Relaxed structures from a DFT study of these cases:
- an O vacancy with added H near the interface of SiO2 on 4H-SiC(11-20)
- an O vacancy near the interface of SiO2 on 4H-SiC(11-20)

They can include metastable forms and reference structures, such as a clean host or a free molecule. Learned potentials proposed many of the starting structures, and made any amorphous part.

A periodic cell (C80H5O56Si106, charge -1), relaxed in HSE06:
247
Lattice="10.6618 0 0 0 10.0772 0 0.455 0.5969 26.1351" pbc="T T T"
C 8.109 2.11 0.536
Si 2.805 0.152 0.636
C 2.832 2.075 0.589
C 6.418 9.516 0.612
Si 8.12 0.205 0.725
Si 4.579 5.188 0.74
C 4.559 7.075 0.665
C 10.059 7.215 0.741
Si 6.351 7.616 0.674
Si 1.028 2.627 0.767
Si 6.335 2.721 0.779
C 0.94 4.524 0.791
C 6.342 4.591 0.833
Si 9.929 5.345 0.802
C 1.086 9.507 0.757
Si 1.186 7.662 0.894
Si 9.026 2.717 2.145
Si 5.454 0.136 2.166
Si 0.132 0.158 2.23
Si 3.703 2.657 2.192
C 7.28 7.098 2.227
Si 9.056 7.76 2.24
C 3.68 9.607 2.202
C 9.019 9.647 2.234
C 0.125 2.043 2.258
C 5.467 2.024 2.259
C 3.692 4.541 2.251
C 9.034 4.609 2.278
Si 1.918 5.149 2.3
Si 7.257 5.214 2.322
Si 3.726 7.703 2.257
C 1.991 7.019 2.375
C 2.799 2.043 3.741
C 8.14 2.071 3.72
C 6.363 9.599 3.723
Si 2.807 0.151 3.756
Si 8.134 0.178 3.765
Si 1.018 2.662 3.797
Si 6.357 2.664 3.784
C 1.023 4.544 3.824
C 6.356 4.555 3.817
Si 4.585 5.183 3.793
Si 9.918 5.196 3.816
C 4.62 7.083 3.777
C 9.924 7.098 3.784
Si 1.044 7.702 3.83
Si 6.388 7.716 3.772
C 1.034 9.592 3.765
Si 0.14 0.145 5.313
Si 5.471 0.145 5.286
C 0.135 2.036 5.323
C 5.469 2.037 5.305
Si 3.691 2.66 5.298
Si 9.024 2.671 5.295
C 3.694 4.551 5.321
C 9.026 4.558 5.333
Si 1.92 5.18 5.348
Si 7.25 5.186 5.342
C 1.93 7.076 5.348
C 7.262 7.082 5.309
Si 3.708 7.702 5.315
Si 9.032 7.711 5.321
C 3.695 9.591 5.293
C 9.021 9.602 5.298
C 2.801 2.035 6.833
C 8.133 2.039 6.829
Si 6.355 2.659 6.847
C 4.593 7.073 6.841
Si 6.368 7.7 6.847
C 1.028 9.588 6.847
C 6.359 9.587 6.823
Si 2.806 10.218 6.843
Si 8.135 10.222 6.842
Si 1.025 2.658 6.868
C 1.029 4.547 6.873
C 6.36 4.549 6.861
Si 4.585 5.178 6.863
Si 9.917 5.182 6.869
C 9.923 7.078 6.851
Si 1.037 7.699 6.875
C 5.466 2.029 8.364
C 10.797 2.033 8.401
Si 3.689 2.651 8.384
Si 9.022 2.656 8.385
C 3.694 4.541 8.391
C 9.026 4.545 8.39
Si 1.921 5.174 8.414
Si 7.251 5.176 8.398
C 1.927 7.07 8.399
C 7.258 7.07 8.374
Si 3.702 7.693 8.382
Si 9.032 7.696 8.391
C 3.692 9.582 8.375
C 9.024 9.585 8.372
Si 5.469 10.213 8.374
Si 10.799 10.217 8.393
C 2.792 2.023 9.909
C 8.131 2.026 9.909
Si 6.35 2.649 9.91
C 1.03 4.541 9.944
C 6.363 4.538 9.919
Si 4.586 5.165 9.938
Si 9.918 5.168 9.932
C 4.595 7.062 9.898
C 9.929 7.063 9.916
Si 1.037 7.693 9.938
Si 6.373 7.687 9.918
C 1.022 9.584 9.925
C 6.355 9.575 9.901
Si 2.8 10.21 9.926
Si 8.13 10.208 9.914
Si 1.022 2.652 9.958
C 5.457 2.024 11.407
C 7.288 7.047 11.433
Si 3.706 7.681 11.432
C 9.022 9.574 11.438
Si 5.455 10.213 11.447
C 10.793 2.041 11.512
Si 3.682 2.634 11.458
Si 9.014 2.64 11.463
C 3.685 4.522 11.462
C 9.034 4.529 11.456
Si 1.922 5.168 11.492
Si 7.253 5.152 11.47
C 1.929 7.065 11.462
Si 9.053 7.687 11.459
C 3.683 9.572 11.459
Si 10.794 10.22 11.473
C 4.649 6.99 12.884
Si 6.389 7.671 12.948
C 2.775 2.027 12.98
C 8.088 1.986 12.966
Si 6.311 2.603 13.005
C 6.356 4.506 12.98
Si 4.591 5.11 13.008
Si 9.916 5.176 12.993
C 9.948 7.061 13.004
Si 1.073 7.704 13.019
C 6.33 9.542 12.952
C 1.009 9.585 13.002
Si 2.785 10.222 13.013
Si 8.085 10.167 12.969
Si 1.043 2.683 13.083
C 1.069 4.582 13.066
C 5.426 1.927 14.398
Si 8.944 2.671 14.437
Si 3.863 7.651 14.377
Si 3.734 2.576 14.518
C 8.97 4.55 14.502
C 7.233 7.078 14.523
C 2.079 7.171 14.537
Si 8.996 7.626 14.523
C 3.731 9.483 14.482
C 8.982 9.488 14.454
Si 5.465 10.229 14.507
Si 10.687 10.171 14.494
C 10.703 1.994 14.58
C 3.76 4.501 14.633
Si 7.115 5.183 14.586
Si 2.005 5.285 14.614
H 8.483 9.883 15.346
H 2.978 2.084 15.69
O 4.782 7.236 15.704
O 0.94 5.022 15.819
O 0.573 9.438 15.845
O 3.083 9.437 15.798
O 6.207 9.462 15.792
Si 9.992 5.258 15.904
O 9.684 6.867 15.851
Si 6.297 7.842 15.942
O 8.458 2.269 15.977
O 0.337 2.388 15.964
Si 5.14 4.567 16.033
Si 1.799 8.388 15.95
H 5.828 2.479 16.127
O 5.518 3.152 16.77
Si 9.701 2.759 16.922
O 9.595 4.374 17.219
O 4.535 5.235 17.428
O 6.944 7.495 17.405
O 1.662 7.633 17.366
O 9.751 2.038 18.335
Si 4.578 4.553 18.891
Si 1.681 7.916 18.947
Si 7.146 8.16 18.878
O 8.554 8.967 18.959
O 3.846 3.133 19.124
O 5.828 9.056 19.108
O 3.196 8.346 19.254
O 0.54 9.006 19.306
O 6.094 4.43 19.422
O 3.987 0.629 19.597
Si 9.349 2.179 19.885
O 3.794 5.556 19.888
O 1.402 6.608 19.867
Si 4.412 9.194 19.853
Si 9.771 9.291 19.992
Si 3.379 1.985 20.132
O 7.811 2.585 20.066
O 7.225 7.147 20.124
O 1.767 2.039 20.222
O 9.633 0.731 20.501
Si 6.925 3.794 20.637
O 10.226 3.26 20.698
Si 2.49 5.824 20.782
Si 1.053 3.047 21.265
O 1.802 4.476 21.336
O 7.796 4.966 21.307
O 9.695 8.475 21.378
O 4.575 8.765 21.409
Si 7.189 6.43 21.565
O 3.795 2.079 21.695
O 5.996 3.302 21.839
O 3.017 6.707 22.043
O 5.666 6.463 22.123
Si 4.415 7.465 22.363
Si 5.052 2.313 22.655
O 8.105 7.063 22.735
O 1.06 2.383 22.755
Si 8.981 8.41 22.816
O 5.861 0.969 23.005
O 7.969 9.618 23.146
Si 7.157 0.69 23.933
O 4.431 7.943 23.907
O 8.062 2.035 23.962
O 4.549 2.954 24.038
O 10.132 8.32 23.957
O 10.043 3.759 24.061
Si 0.875 3.156 24.157
O 2.23 4.051 24.366
O 7.604 4.562 24.46
Si 8.65 3.303 24.77
Si 3.645 3.682 25.136
Si 3.974 8.355 25.386
Si 10.31 8.98 25.414
O 6.476 10.471 25.399
Si 7.779 5.786 25.532
O 7.46 7.404 25.486
O 0.977 9.948 25.548
O 3.877 9.989 25.501
O 9.16 10.111 25.545
O 0.786 2.452 25.62
O 4.322 5.103 25.558
H 6.021 2.89 25.744
O 9.387 5.635 25.702
O 2.488 7.743 25.709
H 1.919 5.524 26.058

A periodic cell (C80H5O56Si106, charge +2, net moment 1 μB), relaxed in HSE06:
247
Lattice="10.6618 0 0 0 10.0772 0 0.455 0.5969 26.1351" pbc="T T T"
C 8.099 2.109 0.541
Si 2.794 0.149 0.635
C 2.816 2.072 0.603
C 6.408 9.514 0.616
Si 8.11 0.206 0.727
Si 4.568 5.182 0.735
C 4.545 7.07 0.669
Si 6.338 7.615 0.674
Si 1.015 2.63 0.779
Si 6.324 2.72 0.781
C 0.929 4.526 0.799
C 6.332 4.589 0.839
Si 9.918 5.347 0.804
C 10.044 7.216 0.756
C 1.075 9.509 0.768
Si 1.171 7.664 0.904
Si 9.013 2.723 2.146
Si 5.441 0.141 2.165
Si 0.118 0.165 2.234
Si 3.69 2.661 2.194
C 7.263 7.102 2.237
Si 9.039 7.765 2.244
C 3.667 9.609 2.208
C 9.006 9.652 2.243
C 0.11 2.048 2.272
C 5.454 2.029 2.268
C 3.678 4.545 2.255
C 9.02 4.614 2.286
Si 1.906 5.155 2.301
Si 7.244 5.218 2.323
Si 3.712 7.706 2.257
C 1.978 7.024 2.388
C 8.124 2.081 3.732
C 6.348 9.609 3.734
Si 2.792 0.16 3.753
Si 8.117 0.188 3.764
C 2.784 2.051 3.752
Si 1.004 2.672 3.798
Si 6.342 2.674 3.786
C 1.008 4.553 3.833
C 6.34 4.564 3.828
Si 4.57 5.193 3.788
Si 9.904 5.207 3.814
C 4.604 7.092 3.787
C 9.908 7.108 3.797
Si 1.027 7.713 3.83
Si 6.37 7.726 3.771
C 1.019 9.602 3.777
Si 0.123 0.161 5.31
Si 5.453 0.159 5.283
C 0.118 2.05 5.336
C 5.452 2.051 5.323
Si 3.675 2.675 5.294
Si 9.008 2.685 5.292
C 3.677 4.565 5.329
C 9.008 4.572 5.344
Si 1.905 5.196 5.342
Si 7.235 5.202 5.338
C 7.245 7.097 5.323
Si 3.689 7.716 5.31
Si 9.014 7.727 5.319
C 3.679 9.605 5.303
C 9.004 9.617 5.311
C 1.913 7.091 5.361
Si 2.787 0.16 6.835
Si 8.116 0.165 6.837
C 2.783 2.053 6.846
C 8.114 2.058 6.845
Si 6.338 2.678 6.848
Si 6.347 7.72 6.842
C 6.341 9.608 6.841
Si 1.007 2.678 6.862
C 1.011 4.566 6.884
C 6.341 4.567 6.877
Si 4.567 5.199 6.852
Si 9.901 5.203 6.861
C 4.574 7.093 6.854
C 9.904 7.098 6.866
Si 1.018 7.72 6.87
C 1.01 9.608 6.861
C 5.445 2.054 8.395
C 10.775 2.057 8.417
Si 3.668 2.676 8.374
Si 9.003 2.681 8.376
C 3.676 4.565 8.398
C 9.007 4.569 8.403
Si 1.903 5.201 8.401
Si 7.236 5.203 8.388
C 1.907 7.095 8.412
C 7.239 7.095 8.393
Si 3.682 7.718 8.373
Si 9.013 7.722 8.384
C 3.673 9.606 8.388
C 9.003 9.61 8.389
Si 5.448 10.236 8.37
Si 10.779 10.241 8.387
C 2.771 2.049 9.921
C 8.107 2.055 9.929
Si 1.001 2.682 9.946
Si 6.331 2.676 9.916
C 6.342 4.566 9.942
Si 4.565 5.199 9.915
Si 9.906 5.204 9.913
C 4.576 7.091 9.913
C 9.908 7.095 9.933
Si 1.018 7.723 9.929
Si 6.349 7.72 9.91
C 1 9.614 9.942
C 6.335 9.607 9.927
Si 2.776 10.234 9.913
Si 8.112 10.236 9.91
C 1.012 4.569 9.955
Si 3.646 2.671 11.437
Si 8.999 2.68 11.44
Si 7.255 5.211 11.436
Si 3.683 7.71 11.424
Si 5.426 10.233 11.445
C 5.42 2.049 11.461
C 10.768 2.074 11.533
C 3.668 4.553 11.46
C 9.02 4.569 11.47
Si 1.905 5.207 11.472
C 1.911 7.098 11.475
C 7.267 7.098 11.461
Si 9.04 7.729 11.456
C 3.661 9.599 11.469
C 8.999 9.614 11.461
Si 10.775 10.249 11.471
C 4.63 7.035 12.908
C 2.742 2.036 12.971
C 8.059 2.031 12.987
Si 6.308 2.663 12.966
C 6.335 4.544 13.003
Si 4.563 5.167 12.965
Si 9.934 5.233 12.962
C 9.936 7.104 13.02
Si 1.065 7.743 13.017
Si 6.356 7.73 12.954
C 0.989 9.62 13.022
C 6.293 9.625 13.004
Si 2.762 10.225 13.001
Si 8.075 10.201 12.976
Si 1.01 2.717 13.074
C 1.063 4.615 13.074
Si 8.977 2.743 14.365
Si 7.238 5.29 14.435
Si 3.856 7.688 14.409
Si 3.583 2.613 14.483
C 8.986 4.596 14.508
C 7.221 7.131 14.547
C 2.071 7.22 14.549
Si 9.006 7.68 14.537
C 3.721 9.541 14.512
C 8.961 9.535 14.475
Si 10.678 10.187 14.513
C 10.666 2.021 14.614
C 5.406 2.095 14.565
C 3.72 4.521 14.581
Si 1.967 5.349 14.607
Si 5.456 10.229 14.59
H 8.474 9.897 15.385
H 2.944 2.143 15.733
O 5.84 2.908 15.716
O 4.771 7.244 15.746
Si 5.093 4.448 15.848
O 0.933 5.036 15.829
O 3.06 9.495 15.809
Si 10 5.322 15.924
O 9.68 6.915 15.863
O 0.555 9.471 15.87
O 6.203 9.488 15.858
O 8.397 2.331 15.998
O 10.915 2.411 16.012
Si 6.286 7.849 16.017
Si 1.786 8.423 15.982
H 7.434 2.541 16.165
Si 9.717 2.835 17.033
O 9.554 4.435 17.225
O 4.728 4.722 17.362
O 6.964 7.465 17.431
O 1.679 7.613 17.351
O 9.597 2.072 18.383
Si 7.196 8.106 18.942
Si 4.67 4.327 18.957
Si 1.742 7.813 18.959
O 8.615 8.893 18.979
O 3.954 2.914 19.139
O 5.879 9.012 19.135
O 3.292 8.146 19.223
O 0.615 8.903 19.338
O 6.204 4.247 19.405
O 3.888 0.455 19.547
O 3.842 5.417 19.773
O 1.456 6.461 19.797
Si 4.438 9.075 19.864
Si 9.352 2.114 20.003
Si 9.843 9.2 20.024
O 7.258 7.049 20.138
Si 3.37 1.812 20.167
O 1.768 1.966 20.214
O 7.814 2.436 20.287
O 9.751 0.657 20.482
O 10.264 3.224 20.709
Si 2.559 5.714 20.731
Si 6.932 3.698 20.751
Si 1.091 2.977 21.288
O 1.901 4.37 21.3
O 7.798 4.89 21.367
O 9.727 8.402 21.402
O 4.599 8.701 21.419
Si 7.217 6.37 21.614
O 3.794 1.878 21.713
O 5.856 3.308 21.85
O 3.076 6.62 21.962
O 5.689 6.412 22.141
Si 4.434 7.405 22.383
Si 5.017 2.231 22.693
O 1.074 2.344 22.777
O 8.13 7.025 22.76
Si 9.004 8.375 22.846
O 5.906 0.938 22.997
O 8.001 9.597 23.137
Si 7.193 0.666 23.944
O 4.393 7.896 23.911
O 8.075 2.026 23.958
O 10.04 3.748 24.047
O 10.152 8.299 23.98
O 4.49 2.873 24.056
Si 0.867 3.144 24.173
O 2.218 4.045 24.37
O 7.596 4.553 24.464
Si 8.65 3.299 24.774
Si 3.627 3.665 25.148
Si 3.953 8.345 25.392
Si 10.303 8.98 25.43
O 6.479 10.459 25.397
Si 7.771 5.781 25.535
O 7.452 7.4 25.491
O 3.866 9.98 25.502
O 9.144 10.105 25.546
O 0.767 2.453 25.638
O 4.324 5.081 25.552
O 0.963 9.953 25.563
O 9.38 5.625 25.705
O 2.468 7.738 25.722
H 6.006 2.879 25.751
H 1.908 5.524 26.064

A periodic cell (C80H5O57Si106, charge +1), relaxed in r2SCAN:
248
Lattice="10.6618 0 0 0 10.0772 0 0.455 0.5969 26.1351" pbc="T T T"
C 8.103 2.125 0.516
Si 2.802 0.167 0.626
C 2.821 2.089 0.586
C 6.417 9.53 0.613
Si 8.118 0.221 0.71
Si 4.57 5.197 0.722
C 4.553 7.087 0.668
C 10.046 7.231 0.735
Si 6.345 7.634 0.664
Si 1.018 2.646 0.779
Si 6.327 2.734 0.769
C 0.932 4.541 0.776
C 6.335 4.605 0.813
Si 9.919 5.361 0.784
C 1.084 9.524 0.755
Si 1.171 7.679 0.891
Si 9.019 2.741 2.139
Si 0.125 0.182 2.227
Si 5.446 0.161 2.163
Si 3.697 2.68 2.19
C 3.683 4.562 2.239
C 7.269 7.118 2.219
Si 9.044 7.781 2.235
C 3.673 9.627 2.195
C 9.013 9.669 2.223
C 5.461 2.048 2.255
C 0.117 2.066 2.265
C 9.026 4.631 2.266
Si 1.91 5.173 2.291
Si 7.248 5.234 2.309
Si 3.717 7.723 2.259
C 1.981 7.043 2.371
C 2.793 2.07 3.74
C 8.132 2.099 3.719
C 6.356 9.627 3.723
Si 2.799 0.178 3.751
Si 8.126 0.206 3.758
Si 1.011 2.691 3.799
Si 6.35 2.693 3.784
C 1.016 4.572 3.818
C 6.348 4.583 3.812
Si 4.577 5.21 3.784
Si 9.909 5.224 3.807
C 4.611 7.109 3.778
C 9.914 7.126 3.782
Si 1.034 7.73 3.826
Si 6.378 7.743 3.767
C 1.026 9.62 3.764
Si 0.132 0.179 5.311
Si 5.463 0.178 5.286
C 0.128 2.069 5.328
C 5.463 2.071 5.315
Si 3.685 2.694 5.295
Si 9.016 2.704 5.294
C 3.687 4.584 5.318
C 9.018 4.591 5.331
Si 1.912 5.214 5.341
Si 7.242 5.219 5.337
C 1.921 7.109 5.349
C 7.252 7.115 5.31
Si 3.698 7.735 5.313
Si 9.023 7.745 5.318
C 3.688 9.623 5.293
C 9.013 9.636 5.299
Si 2.798 0.178 6.839
Si 8.127 0.184 6.842
C 2.795 2.073 6.836
C 8.126 2.078 6.839
C 4.584 7.111 6.845
Si 6.358 7.739 6.845
C 6.351 9.627 6.833
Si 1.018 2.697 6.866
Si 6.349 2.697 6.856
C 1.022 4.585 6.874
C 6.353 4.587 6.868
Si 4.579 5.216 6.856
Si 9.91 5.221 6.864
C 9.913 7.117 6.855
Si 1.028 7.738 6.871
C 1.02 9.627 6.852
C 5.459 2.074 8.396
C 10.788 2.076 8.41
Si 3.681 2.696 8.378
Si 9.013 2.701 8.387
C 3.69 4.585 8.394
C 9.021 4.589 8.396
Si 1.915 5.218 8.407
Si 7.246 5.219 8.399
C 1.918 7.114 8.403
C 7.249 7.114 8.383
Si 3.694 7.736 8.379
Si 9.024 7.741 8.39
C 3.684 9.624 8.38
C 9.014 9.629 8.383
Si 5.46 10.257 8.379
Si 10.79 10.26 8.393
C 2.788 2.069 9.909
C 8.12 2.076 9.929
Si 6.344 2.698 9.94
C 6.36 4.587 9.941
Si 4.584 5.214 9.928
Si 9.916 5.22 9.927
C 4.59 7.108 9.905
C 9.921 7.115 9.927
Si 1.031 7.741 9.934
Si 6.365 7.739 9.916
C 1.012 9.633 9.938
C 6.346 9.628 9.922
Si 2.791 10.253 9.918
Si 8.123 10.258 9.92
Si 1.014 2.7 9.954
C 1.028 4.588 9.95
Si 3.668 2.691 11.438
C 7.279 7.115 11.449
Si 3.703 7.724 11.431
C 5.444 2.078 11.487
C 10.773 2.092 11.52
Si 9.002 2.702 11.466
C 3.695 4.573 11.467
C 9.034 4.59 11.465
Si 1.929 5.221 11.482
Si 7.256 5.218 11.469
C 1.928 7.115 11.467
Si 9.049 7.747 11.463
C 3.678 9.614 11.46
C 9.007 9.633 11.461
Si 5.443 10.263 11.458
Si 10.782 10.27 11.479
C 2.734 2.046 12.922
C 4.65 7.046 12.906
C 8.084 2.059 13.004
Si 6.33 2.699 13.041
C 6.378 4.582 13.031
Si 4.597 5.17 13.006
Si 9.947 5.243 12.976
C 9.951 7.125 13.015
Si 1.069 7.756 13.011
Si 6.384 7.751 12.956
C 0.998 9.632 13.023
C 6.306 9.641 12.995
Si 2.765 10.244 12.991
Si 8.084 10.239 12.991
Si 1.017 2.736 13.069
C 1.079 4.633 13.062
Si 3.565 2.603 14.444
Si 3.86 7.691 14.399
Si 8.97 2.742 14.45
C 9.034 4.623 14.493
Si 7.282 5.313 14.507
C 2.074 7.218 14.537
C 7.26 7.173 14.512
Si 9.019 7.717 14.536
C 3.726 9.534 14.481
C 8.985 9.571 14.479
Si 10.692 10.232 14.52
C 10.716 2.05 14.6
C 5.354 2.051 14.571
C 3.722 4.51 14.596
Si 1.99 5.335 14.604
Si 5.451 10.235 14.583
H 8.489 9.95 15.38
H 2.871 2.097 15.645
O 0.964 5.079 15.848
O 4.75 7.277 15.751
O 3.054 9.501 15.809
O 6.195 9.48 15.85
O 5.478 2.708 15.885
O 6.429 5.03 15.879
Si 10.014 5.326 15.918
O 9.7 6.939 15.874
Si 1.783 8.433 15.927
O 0.551 9.478 15.885
O 0.336 2.445 16.013
O 8.444 2.361 15.981
Si 4.986 4.296 15.98
Si 6.289 7.833 15.971
Si 9.679 2.822 16.95
O 9.616 4.446 17.246
O 4.342 4.606 17.428
O 6.923 7.505 17.444
O 1.692 7.645 17.354
O 9.665 2.079 18.358
Si 1.715 7.896 18.913
Si 7.114 8.145 18.921
Si 4.563 4.219 18.96
O 8.537 8.945 19.003
O 5.774 9.044 19.151
O 4.083 2.724 19.26
O 6.106 4.354 19.379
O 3.242 7.941 19.383
O 0.557 8.894 19.366
O 3.554 10.362 19.631
O 1.356 6.449 19.844
Si 9.292 2.137 19.919
O 3.669 5.219 19.874
Si 4.358 9.015 19.909
H 0.44 6.15 19.958
Si 9.762 9.249 20.03
Si 3.298 1.732 20.236
O 1.728 2.096 20.231
O 7.741 2.459 20.17
O 7.19 7.109 20.155
O 9.698 0.698 20.502
O 10.151 3.24 20.733
Si 6.86 3.71 20.666
Si 2.536 5.64 20.889
Si 0.959 2.983 21.336
O 7.748 4.881 21.319
O 9.707 8.386 21.383
O 1.634 4.467 21.456
O 4.593 8.681 21.464
Si 7.175 6.361 21.593
O 3.735 1.766 21.782
O 5.781 3.28 21.762
O 3.035 6.633 22.027
O 5.646 6.358 22.146
Si 4.439 7.393 22.429
Si 5.001 2.211 22.677
O 8.104 7.006 22.74
O 1.015 2.293 22.794
Si 8.979 8.36 22.84
O 5.917 0.936 22.972
O 7.99 9.593 23.112
Si 7.202 0.677 23.928
O 8.084 2.041 23.917
O 4.429 7.887 23.942
O 4.516 2.898 24.035
O 10.044 3.775 24.033
O 10.14 8.29 23.961
Si 0.857 3.136 24.18
O 2.226 4.022 24.327
O 7.596 4.574 24.426
Si 8.646 3.316 24.751
Si 3.636 3.671 25.136
Si 3.966 8.362 25.412
Si 10.303 8.989 25.413
O 6.477 10.478 25.374
O 4.319 5.102 25.526
Si 7.768 5.801 25.51
O 7.449 7.426 25.46
O 0.966 9.967 25.525
O 3.875 10 25.482
O 9.142 10.12 25.513
O 0.757 2.459 25.644
H 6.013 2.895 25.736
O 9.38 5.653 25.676
O 2.473 7.753 25.703
H 1.917 5.536 26.043

A periodic cell (C80H5O57Si106, charge +1), relaxed in r2SCAN:
248
Lattice="10.6618 0 0 0 10.0772 0 0.455 0.5969 26.1351" pbc="T T T"
C 8.09 2.117 0.519
Si 2.812 0.171 0.602
C 2.828 2.097 0.569
C 4.574 7.095 0.62
Si 4.565 5.208 0.712
Si 6.323 7.692 0.701
C 1.095 9.521 0.748
C 6.398 9.567 0.659
Si 8.114 0.232 0.754
Si 1.02 2.644 0.765
Si 6.32 2.74 0.765
C 0.939 4.541 0.778
C 6.341 4.634 0.799
Si 9.934 5.361 0.792
C 10.067 7.229 0.768
Si 1.193 7.676 0.894
Si 9.024 2.739 2.143
Si 0.133 0.184 2.226
Si 5.446 0.171 2.213
Si 3.696 2.682 2.18
C 3.695 4.569 2.231
C 7.284 7.127 2.19
Si 3.732 7.733 2.25
C 3.679 9.633 2.185
C 9.02 9.67 2.245
C 0.122 2.066 2.256
C 5.465 2.058 2.254
C 9.028 4.632 2.261
Si 1.918 5.172 2.29
Si 7.257 5.239 2.307
Si 9.068 7.788 2.252
C 2.003 7.043 2.368
Si 2.802 0.179 3.75
C 2.797 2.071 3.731
C 8.137 2.099 3.718
C 6.363 9.628 3.743
Si 8.135 0.208 3.779
Si 1.015 2.69 3.796
Si 6.357 2.697 3.788
C 1.022 4.572 3.813
C 6.356 4.588 3.802
Si 4.582 5.211 3.783
Si 9.917 5.221 3.811
C 4.622 7.112 3.764
C 9.923 7.123 3.788
Si 1.047 7.729 3.828
Si 6.382 7.748 3.772
C 1.032 9.618 3.76
Si 0.139 0.176 5.315
Si 5.468 0.177 5.303
C 0.133 2.066 5.322
C 5.468 2.071 5.312
Si 3.688 2.692 5.294
Si 9.023 2.701 5.3
C 3.693 4.583 5.311
C 9.024 4.588 5.328
Si 1.918 5.21 5.343
Si 7.249 5.215 5.338
C 1.929 7.106 5.345
C 7.262 7.112 5.3
Si 3.704 7.734 5.311
Si 9.033 7.742 5.327
C 3.693 9.623 5.287
C 9.02 9.633 5.307
Si 2.802 0.173 6.841
C 2.8 2.068 6.829
C 8.13 2.072 6.837
C 4.59 7.106 6.836
Si 6.363 7.734 6.847
C 1.025 9.621 6.849
C 6.356 9.621 6.836
Si 8.132 0.179 6.852
Si 1.022 2.691 6.868
Si 6.354 2.693 6.861
C 1.027 4.579 6.869
C 6.358 4.582 6.861
Si 4.583 5.211 6.857
Si 9.915 5.214 6.868
C 9.919 7.111 6.856
Si 1.034 7.732 6.874
C 5.463 2.066 8.393
C 10.792 2.068 8.405
Si 3.685 2.688 8.379
Si 9.017 2.692 8.393
C 3.693 4.576 8.386
C 9.024 4.58 8.393
Si 1.919 5.209 8.409
Si 7.25 5.211 8.4
C 1.923 7.105 8.398
C 7.254 7.106 8.377
Si 3.698 7.728 8.378
Si 9.028 7.732 8.396
C 3.688 9.616 8.375
C 9.018 9.621 8.384
Si 5.464 10.248 8.386
Si 10.794 10.252 8.397
C 2.79 2.058 9.903
C 8.123 2.065 9.928
Si 6.347 2.687 9.944
C 1.031 4.576 9.943
C 6.362 4.576 9.934
Si 4.587 5.203 9.929
Si 9.919 5.208 9.931
C 4.593 7.097 9.896
C 9.924 7.103 9.924
Si 1.033 7.729 9.936
Si 6.368 7.728 9.918
C 1.015 9.621 9.934
C 6.348 9.617 9.921
Si 2.793 10.242 9.921
Si 8.125 10.247 9.928
Si 1.016 2.689 9.957
Si 3.67 2.677 11.44
C 7.281 7.101 11.442
Si 3.704 7.71 11.428
C 5.447 2.064 11.485
C 10.774 2.077 11.516
Si 9.005 2.688 11.473
C 3.697 4.559 11.459
C 9.035 4.575 11.461
Si 1.93 5.206 11.482
Si 7.258 5.204 11.47
C 1.929 7.1 11.459
Si 9.05 7.732 11.468
C 3.679 9.6 11.455
C 9.008 9.618 11.461
Si 5.444 10.249 11.463
Si 10.783 10.255 11.482
C 2.736 2.029 12.916
C 4.651 7.03 12.893
C 8.087 2.041 13.006
Si 6.333 2.683 13.047
C 6.379 4.565 13.022
Si 4.598 5.154 13.003
Si 9.948 5.223 12.982
C 9.95 7.106 13.012
Si 1.069 7.737 13.011
Si 6.384 7.734 12.955
C 0.997 9.613 13.015
C 6.306 9.625 12.994
Si 2.763 10.227 12.992
Si 8.085 10.221 12.998
Si 1.019 2.717 13.072
C 1.079 4.614 13.052
Si 3.566 2.587 14.442
Si 3.851 7.672 14.387
Si 8.976 2.718 14.462
C 9.035 4.598 14.492
Si 7.286 5.291 14.503
C 2.072 7.194 14.521
C 7.259 7.151 14.503
Si 9.019 7.692 14.543
C 3.719 9.514 14.479
C 8.986 9.548 14.479
Si 10.697 10.204 14.525
C 5.354 2.034 14.575
C 10.723 2.023 14.602
C 3.721 4.492 14.582
Si 1.989 5.316 14.6
Si 5.446 10.215 14.588
H 8.494 9.927 15.384
H 2.863 2.077 15.635
O 4.742 7.244 15.723
O 0.96 5.041 15.831
O 6.189 9.449 15.843
O 3.054 9.466 15.804
O 5.458 2.693 15.889
O 6.43 5 15.866
Si 10.014 5.292 15.932
O 9.693 6.904 15.87
Si 1.786 8.385 15.946
O 0.556 9.438 15.874
O 8.455 2.321 15.986
O 0.345 2.405 16.014
Si 4.977 4.288 15.98
Si 6.274 7.8 15.964
Si 9.692 2.772 16.968
O 9.614 4.395 17.241
O 1.691 7.548 17.319
O 4.32 4.645 17.403
O 6.878 7.45 17.432
O 9.694 2.014 18.368
Si 4.501 4.272 18.949
Si 1.752 7.823 18.9
Si 7.146 8.14 18.878
O 8.602 8.859 18.853
O 5.859 9.101 19.139
O 3.97 2.787 19.206
O 3.333 8.028 19.185
O 0.662 8.99 19.21
O 6.065 4.323 19.337
O 3.666 10.421 19.671
Si 4.409 9.029 19.843
Si 9.269 2.011 19.925
O 3.66 5.274 19.879
O 1.361 6.565 19.876
Si 9.845 9.139 19.883
O 7.716 2.406 20.101
O 7.175 7.128 20.139
Si 3.254 1.769 20.203
O 1.664 2.024 20.21
O 9.593 0.538 20.485
Si 6.865 3.679 20.586
O 10.084 3.095 20.803
Si 2.409 5.705 20.79
H 10.354 7.359 21.101
O 7.747 4.863 21.235
O 9.795 8.14 21.158
Si 0.941 2.966 21.306
O 1.613 4.437 21.383
O 4.591 8.627 21.401
Si 7.143 6.325 21.525
O 5.835 3.263 21.741
O 3.659 1.911 21.761
O 2.995 6.588 22.025
O 5.631 6.323 22.122
Si 4.392 7.344 22.357
Si 4.938 2.297 22.635
O 1.042 2.29 22.789
O 8.062 6.878 22.75
O 5.756 0.974 23.028
O 7.583 9.397 23.442
Si 8.332 8.045 23.774
O 8.038 1.943 23.922
O 4.422 7.871 23.891
Si 6.987 0.711 24.012
O 4.517 3.009 24.006
O 10.016 3.709 24.035
O 9.899 8.21 24.113
Si 0.857 3.118 24.159
O 2.189 4.054 24.348
O 7.599 4.487 24.426
Si 8.639 3.213 24.735
Si 3.612 3.713 25.118
O 7.534 7.411 25.246
Si 3.951 8.351 25.348
O 4.297 5.14 25.529
Si 7.795 5.691 25.493
Si 10.313 8.999 25.47
O 0.978 9.958 25.505
O 3.85 9.986 25.454
O 6.364 10.646 25.516
O 0.761 2.45 25.638
O 9.141 10.115 25.579
H 5.985 2.97 25.73
O 9.396 5.656 25.67
O 2.476 7.735 25.701
H 1.914 5.54 26.042
